Relaxed point defects in Cu6SnO8 (Fm-3m)

Each is one defect in a periodic cell, named by the atoms that it adds and removes. Nearby atoms may have rearranged, and its site needn't be the most stable one. Unless it was free, the lattice is the bulk crystal's, which may come from another functional.

One O vacancy (Cu48O63Sn8), relaxed in r2SCAN:
119
Lattice="9.1472 0 9.1366 0 9.1472 9.1366 -9.1472 0 9.1366" pbc="T T T"
Sn -4.568 0.003 4.574
Cu 2.292 2.286 4.576
O 3.252 1.228 5.845
O -3.364 1.305 5.84
O 1.316 3.338 5.844
O -1.226 3.217 5.885
Cu -2.298 0.056 6.849
Cu 0.088 2.273 6.871
Cu 4.502 2.282 6.859
Cu -2.299 4.463 6.85
O 1.342 1.234 7.896
O -1.224 1.29 7.87
O -3.338 3.217 7.876
O 3.265 3.354 7.869
Sn 0.012 0.002 9.143
Cu -2.266 2.276 9.146
Sn -4.586 4.554 9.131
Cu 2.311 2.304 9.162
Cu -6.796 2.192 9.313
O -1.28 1.244 10.429
O 8.073 1.212 10.384
O 1.262 1.346 10.44
O -3.221 3.349 10.41
O 3.377 3.29 10.435
O 5.948 3.325 10.406
O -3.355 5.881 10.412
O 3.226 5.856 10.403
O -1.25 7.79 10.359
O 1.303 8.171 10.379
O -5.778 3.237 10.455
Cu 2.312 0.096 11.439
Cu -6.817 0.239 11.356
Cu -9.034 2.213 11.396
Cu -4.447 2.295 11.433
Cu -0.043 2.309 11.443
Cu 4.69 2.295 11.428
Cu -6.854 4.502 11.424
Cu 2.297 4.541 11.426
Cu -2.268 4.659 11.421
Cu 0.098 6.94 11.42
Cu 4.487 6.881 11.413
Cu -2.209 9.093 11.42
O -3.222 1.23 12.439
O 5.947 1.235 12.411
O -5.779 1.359 12.423
O -7.885 3.237 12.417
O -1.206 5.92 12.41
O 1.321 5.857 12.41
O -3.324 7.851 12.404
O 3.247 7.94 12.432
O 3.38 1.343 12.466
O 1.261 3.291 12.464
O -1.304 3.36 12.453
O 7.79 3.395 12.496
Cu -2.268 2.284 13.72
Cu 2.296 2.294 13.742
Cu 6.855 2.304 13.723
Sn 9.126 4.548 13.682
Sn 0.009 4.582 13.714
Cu -2.285 6.862 13.682
Cu 2.286 6.878 13.698
Sn 4.561 9.14 13.688
O 7.787 5.761 14.939
O 5.86 7.892 14.941
O 3.218 1.227 15.03
O -3.357 1.317 14.966
O -1.206 3.231 15.006
O 1.321 3.324 15.03
O -1.334 5.789 14.962
O -7.937 5.875 14.962
O 1.232 5.882 14.969
O -5.832 7.844 15.001
O 3.322 7.83 14.985
O -3.27 7.896 14.965
Cu -2.33 0.043 15.945
Cu 9.031 6.808 15.943
Cu 4.485 2.282 16.01
Cu -2.285 4.48 15.99
Cu -6.872 4.65 15.993
Cu 2.288 4.642 16.009
Cu -0.081 6.849 15.982
Cu 4.622 6.846 15.977
Cu -4.523 6.856 15.986
Cu 2.283 9.076 15.998
Cu 0.098 2.282 16.064
Cu -6.874 9.085 16.061
O 7.758 7.851 16.94
O -1.254 1.259 16.954
O -3.326 3.227 17.015
O 3.256 3.355 17.021
O -3.27 5.79 16.983
O 5.86 5.766 16.98
O -5.829 5.911 17.012
O 3.322 5.905 17.004
O -7.976 7.788 16.962
O 1.218 7.824 17
O -1.328 7.898 16.983
O 1.306 1.207 17.262
Sn 9.043 9.039 18.168
Cu -2.212 2.282 18.281
Sn -4.565 4.578 18.276
Cu 6.819 6.814 18.251
Cu -6.87 6.932 18.281
Cu -2.295 6.854 18.26
Cu 2.284 6.869 18.28
O 3.254 5.801 19.546
O -3.357 5.887 19.54
O -1.223 7.832 19.523
O 1.342 7.943 19.554
Cu -2.268 9.079 20.55
Cu -2.284 4.656 20.573
Cu 0.089 6.877 20.551
Cu 4.503 6.867 20.555
O -1.222 5.93 21.536
O -3.343 7.838 21.535
O 1.32 5.801 21.564
O 3.264 7.921 21.584
Cu -2.3 6.852 22.806
Cu 2.276 6.862 22.849
